Relaxed structures from a DFT study of B on Si's site next to B on Si's site in SiC (F-43m)

They can include metastable forms and reference structures, such as a clean host or a free molecule. Learned potentials proposed many of the starting structures, and made any amorphous part.

A periodic cell (B2C128Si126), relaxed in r2SCAN:
256
Lattice="-8.7134 8.7134 8.7134 8.7134 -8.7134 8.7134 8.7134 8.7134 -8.7134" pbc="T T T"
Si 6.566 8.731 -6.567
C 5.465 7.627 -5.466
C 7.623 5.448 -5.448
C 9.8 7.622 -5.449
Si 4.359 4.364 -4.359
Si 8.716 4.358 -4.356
Si 6.539 6.539 -4.361
Si 4.365 8.72 -4.366
C 3.27 3.276 -3.271
C 7.624 3.27 -3.267
C 11.984 3.266 -3.262
C 9.803 5.446 -3.267
C 5.447 5.45 -3.27
C 3.274 7.627 -3.274
C 7.623 7.627 -3.268
C 5.445 9.809 -3.269
C 3.258 11.994 -3.259
Si 8.714 2.179 -2.175
Si 13.079 2.177 -2.171
Si 2.176 4.36 -2.177
Si 6.53 4.355 -2.18
Si 10.893 4.357 -2.176
Si 4.357 6.538 -2.179
Si 8.71 6.535 -2.179
Si 2.18 8.716 -2.181
Si 6.533 8.717 -2.179
Si 4.352 10.899 -2.177
Si 2.165 13.087 -2.166
C 7.623 1.091 -1.087
C 11.982 1.091 -1.084
C 1.091 3.276 -1.091
C 5.434 3.259 -1.091
C 9.803 3.269 -1.087
C 3.267 5.449 -1.091
C 7.619 5.444 -1.088
C 1.09 7.627 -1.09
C 5.445 7.627 -1.089
C 9.798 7.624 -1.089
C 3.269 9.804 -1.088
C 1.086 11.98 -1.086
C 0.756 16.298 -0.757
Si 8.713 0.002 0.004
Si 13.075 0.001 0.002
B 0.046 0.112 -0.047
Si 2.14 2.128 -0.045
Si 6.527 2.175 -0.001
Si 10.893 2.183 0.006
Si 4.343 4.346 -0.003
Si -0.001 4.357 0
Si 8.711 4.357 0.002
Si 2.178 6.537 0.001
Si 6.53 6.534 0.001
Si 10.891 6.534 0
Si -0.002 8.714 0.001
Si 4.36 8.715 0.004
Si 8.709 8.715 0
Si 2.179 10.891 0.002
Si -0.007 13.057 0.007
Si 2.144 15.271 0.051
C 1.015 1.031 1.014
C -1.045 16.325 1.044
C 3.26 -1.082 1.09
C 7.622 -1.09 1.091
C 11.981 -1.086 1.09
C 5.42 1.083 1.067
C 9.801 1.095 1.094
C 14.166 1.093 1.086
C 3.247 3.236 1.062
C -1.092 3.276 1.091
C 7.618 3.267 1.089
C 11.981 3.276 1.098
C 1.087 5.448 1.088
C 5.438 5.44 1.087
C 9.8 5.448 1.092
C -1.093 7.626 1.092
C 3.268 7.626 1.091
C 7.622 7.624 1.091
C 1.09 9.802 1.092
C 5.453 9.803 1.097
C -1.094 11.973 1.094
C 3.27 11.979 1.093
C 1.081 14.129 1.114
Si 2.138 0.008 2.144
Si 0.002 2.16 2.143
Si 4.352 -2.174 2.178
Si 8.711 -2.18 2.183
Si 13.073 -2.174 2.174
Si 6.521 0 2.167
Si 10.892 0.004 2.18
Si 4.339 2.171 2.165
Si 8.71 2.185 2.182
Si 13.074 2.184 2.179
Si 2.172 4.342 2.164
Si -2.18 4.36 2.179
Si 6.529 4.356 2.179
Si 10.89 4.371 2.192
Si -0.002 6.535 2.181
Si 4.355 6.534 2.179
Si 8.712 6.537 2.181
Si -2.183 8.716 2.183
Si 2.182 8.714 2.183
Si 6.545 8.713 2.192
Si 0 10.887 2.182
Si 4.363 10.89 2.185
Si -2.178 13.072 2.178
Si 2.185 13.055 2.192
Si 0.008 15.251 2.171
C 3.269 -3.27 3.27
C 7.625 -3.273 3.274
C 11.982 -3.263 3.266
C 5.441 -1.089 3.266
C 9.801 -1.087 3.267
C -1.087 1.093 3.26
C 3.246 1.086 3.251
C 7.616 1.09 3.26
C 11.982 1.095 3.268
C -3.274 3.278 3.273
C 1.082 3.258 3.253
C 5.436 3.262 3.259
C 9.799 3.281 3.279
C 3.263 5.438 3.259
C 7.621 5.449 3.27
C -1.096 5.451 3.272
C -3.279 7.628 3.279
C 1.089 7.625 3.269
C 5.446 7.624 3.271
C -1.09 9.801 3.27
C 3.273 9.802 3.275
C -3.268 11.983 3.267
C 1.089 11.973 3.276
Si 4.343 0.001 4.346
Si 2.17 2.177 4.348
Si 6.528 2.177 4.35
Si -0.004 4.353 4.349
Si 4.362 -4.36 4.362
Si 8.715 -4.367 4.37
Si 2.177 -2.177 4.355
Si 6.534 -2.18 4.358
Si 10.891 -2.175 4.356
Si -0.003 0.001 4.351
Si 8.708 0.002 4.353
Si -2.18 2.184 4.352
Si 10.89 2.186 4.361
Si -4.367 4.371 4.366
Si 4.351 4.353 4.351
Si 8.709 4.374 4.371
Si -2.187 6.54 4.364
Si 2.178 6.532 4.354
Si 6.534 6.54 4.36
Si -4.362 8.733 4.361
Si 0.001 8.712 4.36
Si 4.366 8.714 4.369
Si -2.174 10.896 4.355
Si 2.182 10.888 4.365
C 5.454 -3.275 5.45
C 9.803 -3.264 5.446
C 3.266 -1.091 5.445
C 7.622 -1.087 5.444
C 1.083 1.091 5.444
C 5.438 1.089 5.439
C 9.8 1.091 5.444
C -1.099 3.276 5.445
C 3.262 3.266 5.442
C 7.62 3.266 5.443
C 1.087 5.444 5.442
C 5.443 5.443 5.443
C -1.091 7.626 5.449
C 3.268 7.623 5.447
C -3.262 9.809 5.443
C -3.296 5.473 5.458
C 9.792 5.486 5.484
C 7.623 7.631 5.452
C -5.521 7.735 5.52
C 1.089 9.801 5.451
C 5.461 9.799 5.467
B -6.289 8.966 6.289
Si 6.549 -4.372 6.54
Si 4.359 -2.182 6.535
Si 8.712 -2.177 6.535
Si 2.173 -0.001 6.533
Si 6.53 0 6.531
Si -0.006 2.183 6.533
Si 4.348 2.174 6.53
Si 8.71 2.178 6.534
Si 6.521 4.342 6.527
Si -2.193 4.371 6.536
Si 2.176 4.357 6.533
Si -0.001 6.534 6.535
Si 4.358 6.536 6.536
Si -4.393 6.588 6.548
Si -2.177 8.716 6.536
Si 2.18 8.713 6.54
Si -4.364 10.89 6.522
Si 8.661 6.557 6.569
Si 6.568 8.721 6.574
C -5.524 9.728 7.517
C 5.459 -5.456 7.63
C 3.27 -3.27 7.626
C 7.624 -3.265 7.626
C 5.444 -1.089 7.624
C -1.095 1.095 7.625
C 3.262 1.087 7.624
C 7.621 1.089 7.623
C -3.28 3.281 7.627
C 1.086 3.269 7.624
C 5.437 3.26 7.624
C -1.092 5.448 7.626
C 3.266 5.446 7.624
C 7.599 5.416 7.632
C -5.484 5.486 7.634
C -3.266 7.628 7.625
C 1.088 7.624 7.628
C 5.448 7.622 7.626
C 7.698 -7.683 7.698
Si 6.57 -6.554 8.711
Si 4.364 -4.36 8.716
Si 6.532 -2.178 8.715
Si 4.353 -0.001 8.712
Si -2.183 2.185 8.717
Si 2.175 2.179 8.712
Si 6.531 2.174 8.713
Si -4.371 4.374 8.717
Si -0.003 4.356 8.715
Si 4.355 4.358 8.711
Si -2.181 6.537 8.714
Si 2.178 6.535 8.716
Si 6.541 6.538 8.705
Si -4.39 8.707 8.671
C 5.441 -3.262 9.809
C 3.264 -1.088 9.803
C 1.087 1.091 9.803
C 5.443 1.088 9.802
C -1.09 3.267 9.808
C 3.266 3.27 9.802
C -3.271 5.449 9.805
C 1.088 5.444 9.807
C 5.448 5.448 9.803
Si 4.348 -2.174 10.9
Si 2.176 0.003 10.89
Si 0 2.175 10.899
Si 4.357 2.182 10.887
Si -2.18 4.356 10.897
Si 2.18 4.355 10.896
C 3.255 -3.24 12.009
C 1.087 -1.085 11.978
C -1.067 1.083 12.006
C 3.269 1.096 11.975
C -3.26 3.262 11.99
C 1.09 3.259 11.992
Si 2.165 -2.125 13.106
Si 0.042 -0.006 13.103
Si -2.165 2.171 13.087
Si 2.191 2.176 13.077
C 1.195 1.015 14.236
C -1.063 3.236 14.179
Si 0.045 2.128 15.286

A periodic cell (B2C128Si126), relaxed in HSE06:
256
Lattice="-8.6976 8.6976 8.6976 8.6976 -8.6976 8.6976 8.6976 8.6976 -8.6976" pbc="T T T"
C 9.782 7.58 -5.467
C 7.604 9.781 -5.438
C 5.421 11.961 -5.423
Si 6.519 6.522 -4.357
Si 10.869 6.516 -4.356
Si 8.692 8.682 -4.364
Si 6.516 10.871 -4.346
C 7.609 3.267 -3.265
C 11.959 3.26 -3.262
C 5.428 5.445 -3.264
C 9.782 5.436 -3.264
C 7.604 7.609 -3.266
C 5.422 9.794 -3.253
C 3.216 11.971 -3.217
Si 8.699 2.179 -2.178
Si 2.175 4.348 -2.174
Si 6.518 4.354 -2.178
Si 10.873 4.351 -2.176
Si 4.334 6.538 -2.174
Si 8.694 6.523 -2.177
Si 6.516 8.701 -2.175
Si 4.332 10.885 -2.161
Si 2.16 13.114 -2.131
C 3.262 1.087 -1.089
C 7.614 1.093 -1.089
C 16.307 1.084 -1.082
C 1.088 3.261 -1.084
C 5.435 3.264 -1.089
C 9.786 3.265 -1.088
C 14.132 3.26 -1.085
C 3.26 5.438 -1.086
C 7.604 5.441 -1.088
C 5.421 7.624 -1.086
C 9.782 7.608 -1.088
C 3.216 9.83 -1.076
C 7.61 9.781 -1.088
C 1.09 16.303 -1.086
C 1.133 12.34 -0.706
Si 8.7 0.003 -0.002
Si 2.175 2.173 0.002
Si 6.523 2.177 -0.002
Si 10.873 2.175 -0.001
Si 15.216 2.171 0.005
Si -0.002 4.348 0.003
Si 4.349 4.35 0.001
Si 8.696 4.352 -0.001
Si 2.172 6.526 0
Si 6.516 6.527 0.002
Si 4.33 8.714 0.004
Si 8.697 8.692 0.003
Si 0 17.388 0
Si 2.16 10.916 0.068
C 1.109 14.056 1.01
C 7.614 -1.085 1.086
C 11.953 -1.083 1.093
C 1.084 1.085 1.087
C 5.434 1.087 1.085
C 9.784 1.09 1.088
C 14.125 1.085 1.096
C -1.093 3.261 1.092
C 3.264 3.262 1.09
C 7.609 3.263 1.087
C 11.958 3.263 1.089
C 1.088 5.438 1.087
C 5.436 5.436 1.092
C 9.786 5.436 1.089
C 3.258 7.614 1.089
C 7.611 7.601 1.095
C 1.079 9.794 1.087
C 5.441 9.78 1.09
C 3.305 11.964 1.117
Si -0.011 10.913 2.139
Si -0.014 15.175 2.129
Si 8.697 -2.17 2.178
Si 13.042 -2.174 2.175
Si 2.171 -0.007 2.167
Si 6.52 -0.002 2.169
Si 10.867 0.008 2.183
Si 15.217 -0.008 2.173
Si -0.004 2.172 2.174
Si 4.35 2.171 2.177
Si 8.694 2.175 2.172
Si 13.032 2.175 2.189
Si 2.176 4.35 2.177
Si 6.526 4.347 2.182
Si 10.87 4.349 2.177
Si 0 6.537 2.161
Si 4.35 6.524 2.178
Si 8.698 6.51 2.188
Si 2.17 8.702 2.174
Si 6.526 8.689 2.181
Si 4.372 10.863 2.191
Si 2.181 13.032 2.167
C -1.085 9.806 3.244
C -1.09 14.126 3.249
C 7.614 -3.262 3.264
C 11.953 -3.255 3.266
C 5.435 -1.089 3.26
C 9.781 -1.076 3.273
C 14.123 -1.083 3.266
C 3.256 1.082 3.257
C 7.603 1.084 3.254
C 11.931 1.1 3.292
C 1.085 3.261 3.259
C 5.443 3.259 3.271
C 9.781 3.263 3.259
C -1.087 5.444 3.252
C 3.267 5.434 3.267
C 7.617 5.412 3.288
C 1.087 7.615 3.259
C 5.442 7.601 3.27
C 9.785 7.608 3.266
C 3.266 9.782 3.263
C 7.612 9.777 3.269
C 1.09 11.96 3.256
C 3.261 14.132 3.256
Si 6.52 -2.18 4.347
Si 4.342 -0.004 4.344
Si 2.171 2.172 4.345
Si -0.001 4.352 4.343
Si -2.172 6.53 4.34
Si 2.176 6.524 4.348
Si -0.001 8.711 4.337
Si -2.174 10.879 4.339
Si 2.174 10.872 4.345
Si 0 13.047 4.341
Si 4.349 13.043 4.349
Si 8.7 -4.351 4.352
Si 10.867 -2.166 4.357
Si 8.676 0.004 4.352
Si 13.032 0.009 4.358
Si 6.524 2.16 4.354
Si 10.817 2.187 4.387
Si 4.358 4.345 4.36
Si 8.703 4.304 4.383
Si 13.027 4.353 4.365
Si 6.53 6.508 4.365
Si 10.868 6.523 4.353
Si 4.353 8.691 4.353
Si 8.697 8.686 4.362
C 7.614 -5.438 5.442
C 5.434 -3.264 5.436
C 9.784 -3.261 5.439
C 3.256 -1.091 5.431
C 7.603 -1.094 5.433
C 11.931 -1.057 5.449
C 1.084 1.076 5.425
C 5.426 1.082 5.431
C -1.088 3.261 5.432
C 3.257 3.259 5.434
C -3.257 5.439 5.431
C 1.085 5.437 5.433
C 9.777 5.436 5.445
C -5.432 7.612 5.433
C -1.086 7.618 5.428
C 3.269 7.601 5.438
C -3.259 9.79 5.431
C 1.089 9.786 5.434
C 5.438 9.78 5.441
C 9.669 1.162 5.511
C 7.683 3.151 5.513
C 5.467 5.407 5.454
C 7.613 7.593 5.457
B 8.433 1.918 6.267
Si 8.699 -6.527 6.528
Si 6.523 -4.351 6.526
Si 4.35 -2.171 6.52
Si 8.694 -2.176 6.524
Si 2.171 -0.004 6.521
Si 6.524 0.005 6.509
Si 10.817 0.038 6.536
Si -0.001 2.169 6.517
Si 4.343 2.174 6.522
Si 2.172 4.349 6.521
Si -2.171 4.35 6.52
Si -4.326 6.54 6.514
Si 0 6.528 6.518
Si 4.362 6.508 6.527
Si -6.523 8.694 6.523
Si -2.168 8.707 6.518
Si 2.178 8.695 6.521
Si 6.524 8.688 6.53
Si -4.348 10.873 6.52
Si 4.349 10.869 6.524
Si 6.57 4.302 6.559
Si 8.687 6.488 6.564
C 7.683 1.164 7.5
C 3.264 -3.258 7.61
C 7.609 -3.262 7.612
C 5.443 -1.077 7.607
C 9.781 -1.089 7.611
C 3.257 1.085 7.607
C -3.258 3.264 7.612
C 1.085 3.258 7.607
C 5.424 3.258 7.606
C -1.085 5.438 7.607
C 3.258 5.434 7.61
C -5.392 5.466 7.615
C -3.249 7.621 7.609
C 1.087 7.612 7.609
C 5.443 7.596 7.615
C 3.263 9.781 7.611
C 7.661 5.359 7.684
Si 4.349 -4.348 8.699
Si 2.176 -2.172 8.698
Si 6.526 -2.167 8.696
Si 4.358 0.012 8.694
Si 8.703 0.034 8.653
Si -2.171 2.172 8.699
Si 2.172 2.173 8.697
Si 6.57 2.21 8.65
Si 0 4.348 8.697
Si 4.346 4.347 8.696
B 8.558 4.307 8.656
Si -4.328 4.356 8.705
Si -6.517 6.516 8.683
Si -2.167 6.527 8.696
Si 2.173 6.525 8.698
Si 6.536 6.487 8.692
Si -4.349 8.698 8.694
Si 4.351 8.69 8.7
C 7.661 3.335 9.708
C 5.436 -3.257 9.784
C 3.267 -1.082 9.783
C 7.617 -1.061 9.761
C 1.085 1.084 9.786
C 5.467 1.106 9.756
C -1.085 3.259 9.787
C 3.258 3.262 9.783
C -3.249 5.441 9.79
C 1.086 5.439 9.787
C 5.425 5.437 9.786
C -5.437 7.605 9.783
C 7.608 7.598 9.777
Si 6.536 4.344 10.836
Si 6.516 -4.346 10.876
Si 4.35 -2.17 10.872
Si 2.176 -0.001 10.872
Si 6.53 0.016 10.857
Si 0 2.169 10.876
Si 4.362 2.178 10.856
Si -2.167 4.347 10.876
Si 2.173 4.349 10.874
Si -4.348 6.522 10.87
C 5.442 -1.078 11.95
C 3.269 1.09 11.95
C 5.443 3.267 11.945
C 3.258 -3.26 11.963
C -3.249 3.26 11.97
C 1.087 3.26 11.961
Si 4.353 0.005 13.04
Si 2.178 2.173 13.043
Si 4.351 4.351 13.038
Si -2.168 2.169 13.056
C 1.089 1.085 14.135
C 3.263 3.263 14.13

A periodic cell (B2C128Si126, charge -1, net moment 1 μB), relaxed in HSE06:
256
Lattice="-8.6976 8.6976 8.6976 8.6976 -8.6976 8.6976 8.6976 8.6976 -8.6976" pbc="T T T"
C 7.608 7.609 -7.609
Si 6.523 8.692 -6.524
C 7.608 5.438 -5.437
C 9.78 7.601 -5.446
C 7.607 9.785 -5.435
Si 6.523 6.522 -4.355
Si 10.868 6.521 -4.356
Si 8.696 8.691 -4.356
Si 6.518 10.872 -4.346
C 7.61 3.265 -3.262
C 11.959 3.26 -3.262
C 5.429 5.444 -3.262
C 9.783 5.437 -3.262
C 7.607 7.612 -3.261
C 5.427 9.791 -3.256
Si 8.698 2.176 -2.177
Si 2.177 4.348 -2.177
Si 6.52 4.352 -2.177
Si 10.873 4.351 -2.177
Si 4.336 6.535 -2.175
Si 8.696 6.524 -2.176
Si 6.518 8.7 -2.175
Si 4.33 10.879 -2.168
C 3.261 1.087 -1.089
C 7.611 1.088 -1.088
C 1.089 3.261 -1.086
C 5.435 3.262 -1.088
C 9.787 3.263 -1.088
C 14.133 3.261 -1.087
C 3.261 5.437 -1.087
C 7.607 5.439 -1.087
C 5.427 7.618 -1.085
C 3.232 9.806 -1.083
C 7.609 9.784 -1.086
C 5.432 11.96 -1.086
C 1.085 12.161 -0.885
Si 2.175 2.172 0.002
Si 6.521 2.173 -0.001
Si 10.874 2.172 -0.001
Si 15.218 2.172 0.003
Si 0 4.349 0.001
Si 4.35 4.35 0.001
Si 8.697 4.35 0
Si 2.172 6.526 -0.001
Si 6.518 6.526 0.001
Si 4.331 8.71 -0.001
Si 8.697 8.695 0.003
Si 2.134 10.904 0.01
Si 6.519 10.872 0
Si 4.341 13.048 0.001
B -0.008 13.053 0.006
Si 2.141 15.191 0.006
Si -0.001 17.387 0.001
C -1.013 12.035 1.014
C 1.028 14.079 1.032
C 11.958 -1.086 1.091
C 1.086 1.087 1.088
C 5.432 1.084 1.085
C 9.784 1.087 1.086
C 14.127 1.087 1.095
C -1.09 3.262 1.09
C 3.265 3.262 1.091
C 7.609 3.261 1.086
C 11.958 3.262 1.088
C 1.089 5.436 1.088
C 5.438 5.434 1.091
C 9.786 5.437 1.087
C 3.26 7.611 1.089
C 7.61 7.604 1.094
C 1.083 9.786 1.086
C 5.433 9.783 1.089
C 3.267 11.962 1.097
Si -0.005 10.912 2.135
Si 2.141 13.053 2.144
Si 0.001 15.191 2.145
Si 8.696 -2.171 2.178
Si 2.17 -0.007 2.172
Si 6.519 -0.003 2.172
Si 10.87 0.004 2.18
Si -0.002 2.173 2.175
Si 4.353 2.172 2.18
Si 8.696 2.173 2.174
Si 13.034 2.174 2.186
Si 2.178 4.35 2.179
Si 6.528 4.346 2.182
Si 10.87 4.348 2.177
Si 0 6.536 2.163
Si 4.351 6.523 2.178
Si 8.698 6.512 2.187
Si 2.168 8.703 2.17
Si 6.521 8.693 2.178
Si 4.346 10.873 2.176
C -1.081 9.801 3.246
C -3.247 11.965 3.246
C 11.958 -3.258 3.263
C 5.432 -1.09 3.259
C 9.781 -1.078 3.271
C 14.127 -1.083 3.266
C 3.259 1.085 3.26
C 7.605 1.083 3.255
C 11.936 1.095 3.284
C 1.087 3.262 3.262
C 5.447 3.258 3.272
C 9.782 3.261 3.257
C 14.124 3.264 3.269
C -1.088 5.443 3.255
C 3.27 5.433 3.269
C 7.617 5.414 3.283
C 1.089 7.611 3.261
C 5.442 7.602 3.269
C 3.262 9.782 3.263
C 7.611 9.78 3.266
C 1.087 11.96 3.26
C 3.25 14.131 3.252
Si 6.519 -2.177 4.346
Si 4.346 -0.001 4.347
Si 2.175 2.174 4.349
Si -0.001 4.352 4.346
Si -2.176 6.527 4.344
Si 2.178 6.523 4.349
Si 0 8.708 4.338
Si -2.171 10.877 4.338
Si 2.171 10.875 4.342
Si -0.001 13.048 4.341
Si 4.34 13.047 4.341
Si 10.87 -2.168 4.352
Si 8.685 0.011 4.359
Si 13.035 0.006 4.355
Si 6.537 2.166 4.363
Si 10.825 2.182 4.384
Si 4.366 4.346 4.364
Si 8.703 4.307 4.384
Si 13.029 4.348 4.361
Si 6.533 6.51 4.364
Si 10.866 6.519 4.354
Si 4.351 8.693 4.35
Si 8.697 8.687 4.359
Si 6.523 10.869 4.351
C 7.611 -5.437 5.437
C 5.432 -3.263 5.433
C 9.784 -3.263 5.435
C 3.259 -1.088 5.434
C 7.605 -1.093 5.431
C 11.936 -1.064 5.443
C 1.086 1.085 5.434
C 5.431 1.083 5.432
C -1.089 3.263 5.435
C 3.263 3.26 5.437
C -3.264 5.438 5.434
C 1.087 5.436 5.435
C 9.781 5.435 5.437
C -1.087 7.615 5.431
C 3.272 7.6 5.439
C -3.259 9.788 5.432
C 1.09 9.784 5.435
C 5.438 9.781 5.439
C -5.432 11.96 5.431
C 9.682 1.157 5.506
C 7.686 3.157 5.508
C 11.93 3.266 5.457
C 5.474 5.408 5.457
C 7.616 7.595 5.452
B 8.496 1.974 6.322
Si 8.698 -6.526 6.525
Si 6.521 -4.35 6.522
Si 4.353 -2.168 6.521
Si 8.696 -2.174 6.522
Si 2.175 0.001 6.523
Si 6.537 0.015 6.514
Si 10.825 0.035 6.53
Si -0.001 2.173 6.522
Si 4.357 2.178 6.526
Si -2.179 4.349 6.523
Si 2.177 4.349 6.524
Si -4.351 6.525 6.524
Si -0.001 6.525 6.52
Si 4.371 6.507 6.528
Si -6.527 8.691 6.526
Si -2.174 8.7 6.52
Si 2.18 8.693 6.521
Si 6.527 8.687 6.528
Si -4.348 10.871 6.521
Si 4.349 10.87 6.522
Si 6.597 4.309 6.569
Si 10.832 4.359 6.555
Si 8.692 6.484 6.563
C 7.686 1.16 7.506
C 7.61 -7.611 7.613
C 3.265 -3.258 7.61
C 7.609 -3.263 7.609
C 1.087 -1.087 7.611
C 5.447 -1.076 7.606
C 9.782 -1.091 7.609
C 3.263 1.089 7.609
C 1.087 3.262 7.61
C 5.438 3.26 7.609
C -5.431 5.446 7.613
C -1.088 5.437 7.609
C 3.264 5.434 7.612
C -7.61 7.609 7.611
C -3.26 7.613 7.609
C 1.088 7.609 7.609
C 5.451 7.595 7.616
C 3.266 9.78 7.611
C 7.685 5.363 7.686
Si 4.35 -4.348 8.698
Si 2.178 -2.17 8.698
Si 6.528 -2.166 8.695
Si 4.366 0.015 8.695
Si 8.703 0.036 8.655
Si 2.177 2.175 8.698
Si 6.597 2.22 8.658
Si -0.001 4.35 8.698
Si 4.361 4.348 8.696
Si -2.177 6.523 8.697
Si 2.178 6.523 8.698
Si 6.56 6.484 8.692
Si -4.358 8.69 8.698
Si 0.001 8.697 8.696
Si 4.357 8.687 8.699
C 5.438 -3.258 9.783
C 3.27 -1.08 9.781
C 7.617 -1.066 9.762
C 1.087 1.087 9.785
C 5.474 1.108 9.757
C -1.088 3.26 9.785
C 3.264 3.263 9.783
C -3.262 5.436 9.785
C 1.087 5.438 9.787
C 5.437 5.437 9.785
C -5.448 7.601 9.782
C -1.087 7.61 9.783
Si 6.56 4.343 10.833
Si 6.518 -4.347 10.874
Si 4.351 -2.171 10.872
Si 2.178 0.001 10.871
Si 6.533 0.016 10.858
Si -0.001 2.171 10.874
Si 4.371 2.179 10.856
Si -2.177 4.348 10.872
Si 2.178 4.349 10.872
Si -4.358 6.52 10.869
Si 4.354 6.521 10.87
C 3.272 1.091 11.949
C 3.26 -3.26 11.959
C 1.089 -1.088 11.96
C 5.442 -1.08 11.951
C -3.26 3.261 11.962
C 1.088 3.261 11.958
C -1.087 5.435 11.959
Si 4.351 0.002 13.042
Si 2.18 2.173 13.042
Si 0.001 4.347 13.046
Si 4.357 4.35 13.036
C 3.262 -1.086 14.13
C 1.09 1.087 14.132
